Relaxed point defects in Zn2OSe (I-42d)

Each is one defect in a periodic cell, named by the atoms that it adds and removes. Nearby atoms may have rearranged, and its site needn't be the most stable one. Unless it was free, the lattice is the bulk crystal's, which may come from another functional.

One O vacancy (O11Se12Zn24, charge +2), loosely relaxed in r2SCAN:
47
Lattice="2.5465 -7.6394 -5.0622 2.5465 7.6394 -5.0622 7.6394 -2.5465 5.0622" pbc="T T T"
O 5.077 -2.678 -7.459
Se 7.693 -0.055 -7.531
Zn 6.352 -1.698 -6.29
Zn 3.855 1.69 -6.286
Zn 3.797 -3.588 -6.186
O 2.547 -2.562 -5.065
Se 5.168 0.04 -5.111
Se 5.124 -5.202 -5.044
O 7.63 -2.579 -5.043
Se 10.205 -0.004 -4.998
Se 4.933 5.16 -5.021
Zn 3.588 -1.289 -3.939
Zn 6.754 -3.856 -3.777
Zn 8.497 -1.304 -3.802
Zn 6.787 1.288 -3.792
Zn 3.383 3.755 -3.741
Zn 11.494 -4.176 -3.408
Zn 3.788 -6.028 -3.331
O 2.669 0.006 -2.678
Se 10.087 2.543 -2.571
Se 5.117 2.56 -2.566
O 7.666 -5.125 -2.527
Se 5.101 -2.554 -2.545
Se 10.198 -2.484 -2.499
O 7.661 -0.001 -2.543
O 2.54 -4.936 -2.41
Zn 8.532 -8.928 -1.651
Zn 1.57 -1.2 -1.724
Zn 8.913 -4.202 -1.264
Zn 6.387 -0.897 -1.304
Zn 3.878 0.885 -1.349
Zn 8.906 0.862 -1.25
Zn 6.323 4.224 -1.294
Zn 6.405 -5.965 -1.219
Zn 3.826 -4.042 -1.117
O 5.115 0.013 -0.054
Se 7.626 2.575 -0.06
O 5.099 -5.067 -0.003
Se 7.625 -2.552 -0.027
O 10.178 0 -0.006
Zn 4.107 -1.206 1.1
Zn 5.961 -3.76 1.23
Zn 9.297 -1.328 1.179
Zn 5.998 1.281 1.226
Zn 9.289 -6.324 1.288
O 4.948 -2.52 2.405
Se 7.695 -0.02 2.486

One Se vacancy (O12Se11Zn24, charge +2), loosely relaxed in r2SCAN:
47
Lattice="2.5465 -7.6394 -5.0622 2.5465 7.6394 -5.0622 7.6394 -2.5465 5.0622" pbc="T T T"
O 5.124 -2.602 -7.549
Se 7.461 0.016 -7.434
Zn 3.686 1.937 -6.492
Zn 6.565 -1.947 -6.437
Zn 3.806 -3.504 -6.321
Se 5.095 -5.133 -5.059
O 12.716 -2.547 -5.055
Se 10.14 -0.044 -5.076
O 2.55 2.563 -5.065
O 7.709 -2.638 -5.044
Zn 3.408 -6.355 -3.803
Zn 6.731 -3.883 -3.811
Zn 11.904 -3.833 -3.771
Zn 3.48 3.808 -3.818
Zn 3.155 -1.449 -3.653
Zn 8.616 -1.365 -3.739
Zn 7.078 1.463 -3.692
Se 5.121 -2.378 -2.716
Se 5.115 2.384 -2.665
O 2.516 0.006 -2.571
O 7.668 -0.006 -2.566
O 7.632 -5.102 -2.527
O 2.572 -5.029 -2.524
O 7.604 5.093 -2.536
Se 10.369 -2.57 -2.392
Zn 6.381 -5.992 -1.271
Zn 8.894 -4.198 -1.284
Zn 3.874 -4.055 -1.327
Zn 1.231 -0.873 -1.259
Zn 6.327 -0.828 -1.27
Zn 3.803 0.854 -1.263
Zn 6.429 4.061 -1.301
Zn 8.878 0.939 -1.234
O 5.119 -5.012 -0.064
Se 7.638 -2.499 -0.086
O 10.154 -5.118 -0.028
Se 2.545 -2.501 -0.007
O 5.049 -0.005 0.038
Se 7.652 2.536 0.074
Zn 9.22 -6.411 1.2
Zn 6.029 -3.694 1.216
Zn 9.246 -1.259 1.237
Zn 4.119 -1.22 1.34
Zn 5.98 1.237 1.294
Se 7.617 -5.081 2.494
Se 7.628 -0.034 2.543
Zn 6.346 -1.675 3.798

One Se vacancy (O12Se11Zn24, charge -2), loosely relaxed in r2SCAN:
47
Lattice="2.5465 -7.6394 -5.0622 2.5465 7.6394 -5.0622 7.6394 -2.5465 5.0622" pbc="T T T"
O 5.044 -2.559 -7.667
Se 7.576 -0.007 -7.661
Zn 3.874 -3.398 -6.376
Zn 6.59 -0.889 -5.555
Zn 3.62 0.88 -5.491
Se 5.159 -5.081 -5.137
Se 5.095 5.031 -5.086
O 7.694 -2.523 -5.047
O 2.535 2.507 -4.933
Zn 3.511 -1.032 -4.066
Zn 6.712 1.006 -4.087
Zn 3.439 -6.338 -3.891
Zn 6.735 -3.766 -3.833
Zn 11.849 -3.828 -3.798
Zn 8.581 -1.173 -3.734
Zn 3.458 3.809 -3.717
O 2.675 -5.018 -2.722
Se 5.057 -2.394 -2.688
Se 5.19 2.388 -2.684
O 7.64 -5.061 -2.591
Se 10.177 2.511 -2.562
O 7.591 5.057 -2.556
Se 10.265 -2.477 -2.542
O 2.5 -0.032 -2.434
O 7.706 0.007 -2.395
Zn 6.342 -5.983 -1.371
Zn 3.804 -4.18 -1.411
Zn 8.94 -4.153 -1.344
Zn 1.254 -0.971 -1.252
Zn 6.379 -0.896 -1.273
Zn 3.844 0.869 -1.313
Zn 6.272 4.161 -1.313
Zn 9.007 0.858 -1.189
Se 7.63 -7.59 -0.054
O 5.083 -5.059 -0.132
O 10.187 -5.085 -0.095
Se 7.584 -2.595 -0.009
O 5.079 -0.026 0.011
Se 7.623 2.571 -0.026
Zn 9.339 -6.341 1.209
Zn 5.922 -3.892 1.238
Zn 4.141 -1.298 1.248
Zn 5.999 1.275 1.23
Zn 9.219 -1.352 1.354
Se 7.602 -0.014 2.538
Zn 6.303 -1.672 3.78
O 7.608 -2.554 5.014

One Se vacancy (O12Se11Zn24, charge -1, atomic moments summing to 0.7 μB), loosely relaxed in r2SCAN:
47
Lattice="2.5465 -7.6394 -5.0622 2.5465 7.6394 -5.0622 7.6394 -2.5465 5.0622" pbc="T T T"
O 5.063 -2.561 -7.65
Se 7.546 -0.027 -7.601
Zn 3.879 -3.408 -6.375
Zn 6.431 -0.959 -5.614
Zn 3.815 0.987 -5.591
Se 5.139 -5.094 -5.112
Se 5.09 5.066 -5.088
O 7.656 -2.478 -5.016
O 2.568 2.473 -4.985
Zn 3.517 -1.078 -4.045
Zn 6.685 1.06 -4.039
Zn 3.421 -6.352 -3.859
Zn 6.725 -3.781 -3.816
Zn 11.879 -3.844 -3.813
Zn 8.646 -1.245 -3.719
Zn 3.45 3.816 -3.738
O 2.64 -5.059 -2.652
Se 5.064 -2.406 -2.674
Se 5.156 2.425 -2.662
O 7.629 -5.071 -2.567
O 2.545 -0.01 -2.556
Se 10.317 -2.512 -2.483
O 7.682 -0.005 -2.494
O 7.583 5.062 -2.548
Zn 3.799 -4.178 -1.389
Zn 6.341 -6.005 -1.344
Zn 8.93 -4.176 -1.321
Zn 1.282 -0.935 -1.311
Zn 6.368 -0.879 -1.285
Zn 3.831 0.877 -1.312
Zn 6.265 4.189 -1.292
Zn 9.003 0.859 -1.248
O 5.055 -5.097 -0.101
O 10.212 -5.068 -0.066
Se 7.644 -7.604 -0.023
Se 7.576 -2.58 -0.024
O 5.068 -0.017 0.007
Se 7.626 2.563 -0.031
Zn 9.351 -6.353 1.244
Zn 5.911 -3.881 1.237
Zn 5.992 1.281 1.232
Zn 4.14 -1.285 1.264
Zn 9.189 -1.3 1.306
Se 7.634 -5.114 2.481
Se 7.598 0 2.539
Zn 6.313 -1.68 3.782
O 7.634 -2.561 5.002

One Zn vacancy (O12Se12Zn23, charge -2), loosely relaxed in r2SCAN:
47
Lattice="2.5465 -7.6394 -5.0622 2.5465 7.6394 -5.0622 7.6394 -2.5465 5.0622" pbc="T T T"
O 5.122 -2.527 -7.598
O 4.995 2.689 -7.401
Zn 6.45 -1.582 -6.376
Zn 3.919 -3.467 -6.292
Zn 3.826 1.651 -6.323
O 2.558 -2.564 -5.064
O 7.666 -2.543 -5.07
Se 5.085 -0.025 -5.051
O 7.649 2.533 -5.051
Se 5.002 -5.129 -4.964
Zn 6.707 -3.851 -3.872
Zn 11.943 -3.739 -3.816
Zn 3.451 -1.302 -3.773
Zn 8.567 -1.279 -3.792
Zn 6.73 1.268 -3.802
Zn 3.459 3.836 -3.809
Se 4.991 -7.558 -2.629
O 7.628 -5.091 -2.527
Se 10.204 -2.571 -2.526
Se 5.13 -2.537 -2.505
O 2.546 -0.008 -2.536
O 7.642 -0.001 -2.528
Se 5.083 2.527 -2.519
Zn 6.315 -6.065 -1.32
Zn 3.833 -4.215 -1.26
Zn 8.911 -4.227 -1.26
Zn 1.266 -0.961 -1.299
Zn 8.928 0.925 -1.268
Zn 6.385 4.19 -1.278
Zn 6.349 -0.862 -1.248
Zn 3.73 0.957 -1.193
O 10.09 4.907 -0.211
Se 7.644 -7.658 -0.028
Se 2.572 -2.537 0.009
Se 7.639 -2.533 -0.006
O 5.073 0.017 0.01
O 10.163 -0.001 0.027
Se 7.639 2.549 0.013
Zn 9.403 -6.506 1.246
Zn 6.004 -3.824 1.27
Zn 9.268 -1.27 1.29
Zn 4.127 -1.21 1.343
Zn 5.992 1.283 1.268
Se 7.654 -5.157 2.445
O 5.078 -2.551 2.498
Se 7.644 0.022 2.542
Zn 6.377 -1.674 3.791

One Zn vacancy (O12Se12Zn23, charge -1, atomic moments summing to 0.7 μB), loosely relaxed in r2SCAN:
47
Lattice="2.5465 -7.6394 -5.0622 2.5465 7.6394 -5.0622 7.6394 -2.5465 5.0622" pbc="T T T"
O 5.095 -2.559 -7.555
O 5.006 2.715 -7.428
Zn 6.386 -1.554 -6.403
Zn 3.824 1.681 -6.356
Zn 3.858 -3.512 -6.28
O 2.568 -2.587 -5.063
O 7.622 -2.521 -5.128
Se 5.105 0.017 -5.074
O 7.628 2.567 -5.031
Se 5.039 -5.294 -4.908
Zn 6.725 -3.852 -3.875
Zn 11.9 -3.76 -3.813
Zn 3.475 -1.309 -3.803
Zn 8.541 -1.28 -3.813
Zn 6.739 1.284 -3.783
Zn 3.438 3.833 -3.811
Se 5.019 -7.388 -2.681
O 7.662 -5.076 -2.535
Se 5.127 -2.563 -2.533
Se 10.192 -2.546 -2.539
O 2.572 -0.039 -2.546
O 7.64 -0.007 -2.536
Se 5.042 2.525 -2.5
O 7.605 5.109 -2.543
Zn 6.355 -5.949 -1.274
Zn 8.948 -4.205 -1.269
Zn 1.256 -0.962 -1.307
Zn 6.378 -0.908 -1.264
Zn 8.924 0.91 -1.271
Zn 6.378 4.176 -1.277
Zn 3.799 -4.176 -1.231
Zn 3.8 0.855 -1.219
O 10.104 4.904 -0.178
Se 7.597 -7.658 -0.073
Se 7.651 -2.558 -0.002
O 5.124 -0.018 0.02
O 10.169 -0.003 0.018
Se 7.634 2.543 0.013
Se 2.555 -2.494 0.055
Zn 9.344 -6.479 1.254
Zn 5.996 -3.806 1.296
Zn 9.305 -1.296 1.273
Zn 4.145 -1.194 1.346
Zn 6.021 1.27 1.283
Se 7.639 -5.153 2.461
Se 7.675 -0.023 2.556
Zn 6.381 -1.689 3.822

One interstitial O atom (O13Se12Zn24, charge -2), loosely relaxed in r2SCAN:
49
Lattice="2.5465 -7.6394 -5.0622 2.5465 7.6394 -5.0622 7.6394 -2.5465 5.0622" pbc="T T T"
Se 7.639 -0.069 -7.579
O 5.089 2.507 -7.604
O 5.071 -2.555 -7.356
Zn 3.823 -3.504 -6.252
Zn 3.792 1.594 -6.341
Zn 6.314 -1.631 -6.222
Se 10.181 -0.086 -5.086
O 7.618 2.491 -5.1
Se 5.109 -5.152 -5.006
O 2.535 -2.571 -5.034
O 7.641 -2.493 -5.013
Se 5.076 0.037 -5.011
O 2.517 5.044 -5.003
Zn 3.45 -6.427 -3.786
Zn 11.777 -3.975 -3.816
Zn 6.809 -3.855 -3.817
Zn 3.414 3.855 -3.842
Zn 3.427 -1.296 -3.75
Zn 8.533 -1.236 -3.705
Zn 6.714 1.316 -3.739
Se 5.174 -2.546 -2.593
Se 4.973 2.567 -2.568
O 7.605 -5.119 -2.456
Se 10.197 -2.617 -2.549
O 2.496 -0.079 -2.511
O 7.662 0.081 -2.515
O 7.649 5.073 -2.521
Zn 3.88 -4.227 -1.362
Zn 6.401 -0.802 -1.294
Zn 3.736 0.828 -1.282
Zn 6.264 4.259 -1.32
Zn 6.356 -6.067 -1.236
Zn 8.9 -4.203 -1.223
Zn 9.072 1.181 -1.066
Zn 1.051 -1.252 -1.044
O 10.162 -10.097 0.005
Se 2.83 -2.6 -0.028
Se 7.591 -2.507 -0.048
O 10.153 -0.185 -0.033
O 5.075 0.002 -0.03
Se 7.294 2.57 -0.036
Zn 9.283 -6.449 1.225
Zn 5.91 -3.779 1.16
Zn 9.296 -1.354 1.283
Zn 4.266 -1.26 1.262
Zn 5.902 1.25 1.295
Se 7.605 -5.099 2.247
Se 7.64 0.015 2.501
Zn 6.409 -1.678 3.766

One interstitial O atom (O13Se12Zn24, charge -1, atomic moments summing to 0.8 μB), loosely relaxed in r2SCAN:
49
Lattice="2.5465 -7.6394 -5.0622 2.5465 7.6394 -5.0622 7.6394 -2.5465 5.0622" pbc="T T T"
Se 7.615 -0.062 -7.576
O 5.078 2.487 -7.605
O 5.09 -2.552 -7.367
Zn 3.826 -3.485 -6.25
Zn 3.826 1.554 -6.324
Zn 6.315 -1.634 -6.196
Se 10.17 -0.085 -5.095
O 2.556 2.368 -5.076
O 7.609 2.494 -5.09
Se 5.105 -5.136 -4.998
O 7.651 -2.515 -4.997
Se 5.075 0.01 -4.953
Zn 3.438 -6.421 -3.807
Zn 11.823 -3.89 -3.781
Zn 6.775 -3.834 -3.785
Zn 3.397 3.836 -3.785
Zn 3.396 -1.321 -3.729
Zn 8.546 -1.249 -3.706
Zn 6.739 1.302 -3.72
O 7.619 -5.12 -2.488
Se 5.125 -2.562 -2.536
Se 10.201 -2.63 -2.543
O 2.481 -0.075 -2.491
O 7.679 0.052 -2.496
Se 5.025 2.576 -2.51
Zn 6.357 -6.052 -1.251
Zn 3.85 -4.278 -1.344
Zn 6.394 -0.824 -1.282
Zn 3.737 0.847 -1.281
Zn 6.295 4.326 -1.321
Zn 8.9 -4.22 -1.227
Zn 1.048 -1.166 -1.142
Zn 9.099 1.066 -1.142
Se 2.695 -2.61 -0.059
Se 7.422 2.573 -0.106
O 10.151 -10.091 -0.033
O 10.166 -5.128 0.03
Se 7.609 -2.516 -0.04
O 5.07 0.006 -0.024
O 10.11 2.501 0.097
Zn 9.287 -6.471 1.216
Zn 5.922 -3.782 1.163
Zn 4.186 -1.251 1.231
Zn 9.293 -1.353 1.281
Zn 5.948 1.272 1.268
Se 7.608 -5.118 2.266
O 5.089 -2.532 2.489
Se 7.658 0.041 2.481
Zn 6.401 -1.633 3.724

One interstitial Se atom (O12Se13Zn24, charge -2), loosely relaxed in r2SCAN:
49
Lattice="2.5465 -7.6394 -5.0622 2.5465 7.6394 -5.0622 7.6394 -2.5465 5.0622" pbc="T T T"
Se 7.629 -0.007 -7.563
O 5.173 -2.396 -7.48
Zn 3.824 1.734 -6.319
Zn 6.45 -1.56 -6.157
Zn 4.164 -3.251 -5.979
O 2.651 2.747 -5.067
O 2.554 -7.553 -5.011
O 2.626 -2.485 -4.98
Se 10.181 -0.055 -4.996
Se 5.009 0.07 -5.029
O 7.677 -2.543 -4.943
O 7.294 2.605 -4.916
Se 5.214 -4.994 -4.743
Zn 3.252 -1.071 -3.75
Zn 3.497 4.027 -3.755
Zn 3.439 -6.293 -3.748
Zn 11.852 -3.697 -3.689
Zn 8.557 -1.271 -3.682
Zn 6.569 1.345 -3.714
Zn 7.056 -3.975 -3.562
O 8.068 -5.568 -3.005
Se 4.886 -2.425 -2.689
O 7.618 0.1 -2.589
O 2.514 -5.022 -2.526
O 2.421 0.206 -2.51
Se 10.152 -2.556 -2.368
Se 5.006 2.682 -2.411
Se 10.441 -7.389 -2.046
Zn 9.215 -4.819 -1.583
Zn 6.133 -0.806 -1.544
Zn 6.457 -6.099 -1.342
Zn 3.82 -4.098 -1.271
Zn 1.203 -0.8 -1.274
Zn 8.926 0.948 -1.307
Zn 3.632 1.09 -1.195
Zn 6.417 4.287 -1.215
Se 7.116 -3.912 -0.989
O 4.863 0.028 -0.204
Se 2.507 -2.418 -0.041
Se 7.807 2.672 -0.047
Se 7.35 -1.36 0.375
Zn 6.402 0.847 0.921
Zn 9.285 -6.295 1.245
Zn 5.925 -3.768 1.155
Zn 4.216 -1.197 1.197
Zn 9.395 -0.861 1.429
Se 7.648 -4.978 2.446
O 5.096 -2.462 2.519
Zn 6.396 -1.566 3.77

One interstitial Zn atom (O12Se12Zn25, charge +2), loosely relaxed in r2SCAN:
49
Lattice="2.5465 -7.6394 -5.0622 2.5465 7.6394 -5.0622 7.6394 -2.5465 5.0622" pbc="T T T"
O 5.052 -2.624 -7.67
Se 7.633 -0.044 -7.611
O 5.085 2.542 -7.59
Zn 6.308 -1.606 -6.313
Zn 3.815 1.664 -6.341
Zn 3.845 -3.425 -6.116
O 2.551 -7.616 -5.063
O 7.605 -2.542 -5.102
Se 5.027 0.005 -5.06
Se 10.177 -0.016 -5.065
Se 5.136 -5.108 -5.043
Zn 6.773 1.229 -3.887
Zn 3.466 -6.347 -3.779
Zn 6.772 -3.808 -3.788
Zn 11.824 -3.666 -3.758
Zn 8.526 -1.297 -3.838
Zn 3.852 3.813 -3.782
Zn 3.449 -1.3 -3.735
Se 5.133 -2.554 -2.557
O 7.628 -0.029 -2.585
O 7.648 -5.083 -2.518
Se 10.146 -2.535 -2.504
O 2.544 -0.028 -2.482
Se 5.201 2.451 -2.484
Zn 8.928 0.887 -1.459
Zn 6.246 4.334 -1.382
Zn 6.371 -6.015 -1.296
Zn 3.871 -4.223 -1.324
Zn 6.362 -0.891 -1.298
Zn 8.886 -4.198 -1.219
Zn 1.25 -0.914 -1.237
Zn 3.81 0.865 -1.245
Se 2.643 -2.52 -0.082
Se 7.589 2.593 -0.069
O 5.105 -5.116 -0.038
Se 7.612 -2.519 0.003
O 5.118 0.006 -0.006
O 10.156 -5.075 0.053
O 10.137 0.074 0.091
Zn 5.972 -3.837 1.225
Zn 4.233 -1.255 1.246
Zn 9.269 -6.389 1.277
Zn 9.279 -1.428 1.288
Zn 5.914 1.287 1.271
Zn 8.967 1.266 1.27
Se 7.65 -5.073 2.504
O 5.089 -2.559 2.514
Se 7.581 -0.006 2.638
Zn 6.262 -1.766 3.88

O in place of one Zn atom (O13Se12Zn23, charge -2), loosely relaxed in r2SCAN:
48
Lattice="2.5465 -7.6394 -5.0622 2.5465 7.6394 -5.0622 7.6394 -2.5465 5.0622" pbc="T T T"
Zn 4.644 -0.914 -8.764
O 6.239 0.168 -8.381
O 5.129 -2.567 -7.511
Se 7.682 -0.081 -7.427
O 4.963 2.789 -7.401
Zn 3.833 1.683 -6.359
Zn 3.912 -3.54 -6.259
Zn 6.358 -1.76 -6.197
O 2.577 -2.563 -5.073
Se 5.097 0.008 -5.062
O 2.541 2.577 -5.051
O 7.694 -2.591 -4.997
Se 5.017 -5.187 -4.876
Zn 6.713 -3.88 -3.835
Zn 3.465 -1.278 -3.799
Zn 8.584 -1.27 -3.761
Zn 6.737 1.296 -3.809
Zn 3.426 3.871 -3.797
Se 10.261 -2.536 -2.556
O 2.556 0.019 -2.575
O 7.678 -5.074 -2.516
Se 5.129 -2.509 -2.52
O 7.646 0.027 -2.54
Se 5.085 2.562 -2.523
Zn 1.21 -0.908 -1.405
Zn 6.341 -5.863 -1.285
Zn 8.994 -4.176 -1.291
Zn 6.364 -0.834 -1.271
Zn 8.92 0.977 -1.26
Zn 3.774 -4.098 -1.244
Zn 3.724 0.978 -1.21
Zn 6.431 4.155 -1.24
O 9.908 4.819 -0.448
Se 7.577 -7.64 -0.101
O 5.059 -5.037 -0.011
Se 7.652 -2.52 -0.035
Se 2.483 -2.434 0.006
O 5.081 0.032 -0.01
Se 7.706 2.586 0.061
Zn 9.369 -6.488 1.202
Zn 4.148 -1.226 1.238
Zn 9.285 -1.243 1.248
Zn 6.039 1.313 1.219
Zn 6.003 -3.797 1.263
Se 7.627 -5.171 2.366
O 5.014 -2.558 2.433
Se 7.652 0.021 2.52
Zn 6.287 -1.627 3.688

O in place of one Zn atom (O13Se12Zn23, charge -4), relaxed in r2SCAN:
48
Lattice="2.5465 -7.6394 -5.0622 2.5465 7.6394 -5.0622 7.6394 -2.5465 5.0622" pbc="T T T"
Se 7.471 -0.095 -7.586
O 5.019 2.46 -7.336
O 5.066 -2.95 -7.209
Zn 6.274 -1.815 -6.275
Zn 3.711 1.542 -6.254
Zn 3.701 -3.845 -6.075
Se 9.879 -0.048 -5.092
O 2.616 -5.096 -4.966
O 7.662 -2.594 -5.025
Se 5.109 -0.077 -5.004
O 7.631 2.512 -5.037
Se 4.999 5.045 -5.004
Se 5.439 -5.353 -4.917
Zn 3.307 -6.518 -3.872
Zn 6.851 -3.872 -3.784
Zn 3.465 -1.353 -3.789
Zn 6.789 1.186 -3.785
Zn 8.534 -1.378 -3.667
Zn 3.274 3.826 -3.667
Se 10.28 -2.621 -2.617
O 2.549 -0.069 -2.566
Se 10.173 2.406 -2.562
Se 5.156 2.512 -2.61
O 7.585 5.068 -2.591
O 7.666 -5.167 -2.477
Se 5.077 -2.7 -2.51
O 7.607 -0.064 -2.435
Zn 3.893 0.823 -1.384
Zn 6.27 -6.024 -1.343
Zn 9.037 -4.242 -1.347
Zn 1.233 -1.001 -1.31
Zn 6.368 -1.049 -1.238
Zn 6.446 4.179 -1.244
Zn 3.721 -4.267 -1.149
Zn 8.822 0.939 -1.142
Zn 9.13 -9 -1.048
O 5.068 -0.156 -0.061
O 10.161 -5.012 0.032
Se 7.634 -2.706 -0.031
O 10.126 -0.038 0.07
Se 7.67 2.631 0.117
Zn 5.894 1.321 1.057
Zn 9.225 -1.381 1.249
Zn 9.256 -6.534 1.256
Zn 5.977 -3.85 1.33
Zn 4.118 -1.293 1.302
Se 7.535 -0.027 2.254
O 7.667 -2.676 4.876

O in place of one Zn atom (O13Se12Zn23, charge -1, atomic moments summing to 0.8 μB), loosely relaxed in r2SCAN:
48
Lattice="2.5465 -7.6394 -5.0622 2.5465 7.6394 -5.0622 7.6394 -2.5465 5.0622" pbc="T T T"
Zn 4.611 -0.949 -8.75
O 6.193 0.23 -8.382
O 5.128 -2.561 -7.521
Se 7.644 -0.07 -7.465
O 4.97 2.784 -7.402
Zn 3.898 -3.536 -6.267
Zn 3.821 1.704 -6.339
Zn 6.347 -1.781 -6.187
O 2.568 -2.564 -5.07
Se 5.106 0.012 -5.071
O 7.701 -2.577 -5.006
Se 5.022 -5.173 -4.896
Zn 6.724 -3.87 -3.841
Zn 3.471 -1.28 -3.809
Zn 6.74 1.29 -3.8
Zn 3.424 3.853 -3.79
Zn 8.575 -1.27 -3.75
O 2.57 0.022 -2.583
O 7.675 -5.073 -2.525
Se 5.128 -2.517 -2.529
Se 10.262 -2.529 -2.547
O 7.647 0.023 -2.526
Se 5.094 2.56 -2.529
Zn 1.256 -0.9 -1.417
Zn 6.35 -5.842 -1.289
Zn 8.993 -4.183 -1.296
Zn 6.358 -0.854 -1.272
Zn 3.79 -4.103 -1.248
Zn 3.736 0.987 -1.221
Zn 8.9 0.968 -1.239
Zn 6.427 4.149 -1.241
O 9.929 4.777 -0.448
Se 7.558 -7.625 -0.097
O 5.062 -5.045 -0.012
Se 7.658 -2.531 -0.034
Se 2.482 -2.439 0.011
O 5.082 0.036 -0.007
O 10.172 0.031 0.016
Se 7.703 2.597 0.072
Zn 9.378 -6.471 1.212
Zn 4.191 -1.257 1.196
Zn 9.281 -1.248 1.249
Zn 6.04 1.317 1.219
Zn 6 -3.797 1.258
Se 7.616 -5.172 2.396
O 5.027 -2.54 2.45
Se 7.645 0.013 2.521
Zn 6.306 -1.628 3.707

O in place of one Zn atom (O13Se12Zn23, charge -3, atomic moments summing to 0.8 μB), relaxed in r2SCAN:
48
Lattice="2.5465 -7.6394 -5.0622 2.5465 7.6394 -5.0622 7.6394 -2.5465 5.0622" pbc="T T T"
Se 7.526 -0.08 -7.538
O 5.054 2.451 -7.346
O 5.068 -2.908 -7.225
Zn 6.274 -1.794 -6.274
Zn 3.723 1.549 -6.254
Zn 3.658 -3.789 -6.141
Se 9.982 -0.055 -5.175
Se 5.234 -5.342 -4.961
O 7.656 -2.595 -5.017
Se 5.112 -0.06 -4.994
O 7.653 2.501 -5.016
Se 5.034 5.023 -4.966
O 2.492 -5.116 -4.947
Zn 3.222 -6.548 -3.799
Zn 6.75 -3.877 -3.835
Zn 3.464 -1.36 -3.82
Zn 6.763 1.214 -3.751
Zn 8.567 -1.357 -3.692
Zn 3.267 3.835 -3.666
Se 10.312 -2.598 -2.649
O 2.556 -0.098 -2.562
O 7.651 -5.138 -2.549
Se 5.058 -2.682 -2.506
O 7.614 -0.069 -2.458
Se 10.18 2.4 -2.538
Se 5.12 2.511 -2.541
O 7.631 5.066 -2.544
Zn 9.035 -4.2 -1.397
Zn 6.306 -5.964 -1.341
Zn 1.276 -1.03 -1.275
Zn 3.853 0.808 -1.346
Zn 9.079 -9.197 -1.187
Zn 6.348 -1.021 -1.243
Zn 6.442 4.153 -1.212
Zn 3.742 -4.27 -1.135
Zn 8.823 0.894 -1.136
O 10.143 -5.021 -0.004
Se 7.635 -2.689 -0.045
O 5.062 -0.113 -0.029
O 10.144 -0.045 0.074
Se 7.722 2.621 0.124
Zn 5.975 1.314 1.086
Zn 9.264 -1.4 1.247
Zn 9.264 -6.465 1.293
Zn 5.999 -3.849 1.326
Zn 4.14 -1.291 1.331
Se 7.569 -0.066 2.279
O 7.7 -2.676 4.889

Se in place of one Zn atom (O12Se13Zn23, charge +2), loosely relaxed in r2SCAN:
48
Lattice="2.5465 -7.6394 -5.0622 2.5465 7.6394 -5.0622 7.6394 -2.5465 5.0622" pbc="T T T"
O 5.073 -2.541 -7.554
Zn 3.774 -3.469 -6.366
Zn 6.296 -1.61 -6.301
Zn 3.816 1.7 -6.304
Se 5.087 -5.22 -5.075
O 7.593 -2.513 -5.086
Se 5.094 0.072 -5.052
O 2.544 2.556 -5.051
O 7.625 2.579 -4.982
Se 5.068 5.137 -4.955
Zn 3.484 -1.301 -3.87
Se 3.286 -6.345 -3.8
Zn 11.806 -3.873 -3.808
Zn 6.793 -3.775 -3.768
Zn 8.506 -1.233 -3.808
Zn 3.398 3.809 -3.767
Zn 6.714 1.307 -3.723
Se 5.102 -2.556 -2.556
Se 10.224 -2.476 -2.584
O 2.577 -0.064 -2.582
Se 10.174 2.454 -2.56
Se 5.077 -7.466 -2.516
O 7.674 -5.062 -2.546
O 2.616 -4.938 -2.456
O 7.626 0.009 -2.519
O 7.615 5.092 -2.515
Se 4.982 2.554 -2.419
Zn 1.339 -1.045 -1.402
Zn 8.973 -4.14 -1.306
Zn 6.407 -0.938 -1.26
Zn 3.867 0.703 -1.309
Zn 6.408 -5.772 -1.201
Zn 8.895 0.872 -1.241
Zn 6.351 4.208 -1.243
Zn 3.856 -4.067 -1.128
Se 7.556 -7.652 -0.127
O 0.087 -0.147 -0.117
O 10.192 -5.118 -0.039
Se 7.66 -2.576 0.002
O 5.121 -0.036 0.018
Se 7.631 2.553 -0.015
Zn 9.221 -6.335 1.19
Zn 9.325 -1.302 1.248
Zn 6.024 -3.803 1.314
Zn 4.246 -1.291 1.256
Zn 6.016 1.27 1.273
Se 7.664 -0.042 2.509
Zn 6.395 -1.686 3.758

Se in place of one Zn atom (O12Se13Zn23, charge +1, atomic moments summing to 0.7 μB), loosely relaxed in r2SCAN:
48
Lattice="2.5465 -7.6394 -5.0622 2.5465 7.6394 -5.0622 7.6394 -2.5465 5.0622" pbc="T T T"
O 5.093 -2.537 -7.564
Zn 3.816 -3.457 -6.349
Zn 6.373 -1.602 -6.342
Zn 3.829 1.705 -6.29
O 7.606 -2.551 -5.062
O 2.569 -2.544 -5.1
Se 5.111 0.049 -5.077
Se 5.038 -5.211 -5.025
O 2.541 2.554 -5.04
O 7.637 2.56 -5.003
Se 5.074 5.129 -4.982
Se 3.095 -6.191 -3.916
Zn 3.491 -1.273 -3.857
Zn 6.777 -3.79 -3.755
Zn 11.85 -3.839 -3.81
Zn 8.513 -1.251 -3.803
Zn 3.422 3.812 -3.764
Zn 6.712 1.298 -3.743
Se 10.229 -2.488 -2.564
O 2.57 -0.047 -2.564
Se 5.219 -7.642 -2.498
O 7.662 -5.08 -2.538
Se 5.104 -2.542 -2.547
O 7.632 0.01 -2.52
Se 10.175 2.48 -2.546
O 7.626 5.052 -2.534
O 2.566 -4.888 -2.411
Se 5.005 2.531 -2.427
Zn 1.324 -1.013 -1.365
Zn 8.959 -4.16 -1.309
Zn 6.403 -0.927 -1.264
Zn 3.838 0.741 -1.268
Zn 6.365 -5.895 -1.249
Zn 8.894 0.882 -1.235
Zn 6.358 4.197 -1.249
Zn 3.872 -4.085 -1.143
Se 7.579 -7.647 -0.071
Se 7.662 -2.575 -0.004
O 5.132 -0.029 0.007
Se 7.638 2.556 0.008
Zn 9.235 -6.319 1.186
Zn 6.029 -3.824 1.296
Zn 4.243 -1.288 1.272
Zn 9.309 -1.297 1.26
Zn 6.016 1.265 1.274
Se 7.668 -0.022 2.52
Zn 6.35 -1.661 3.729
O 7.652 -2.663 4.896
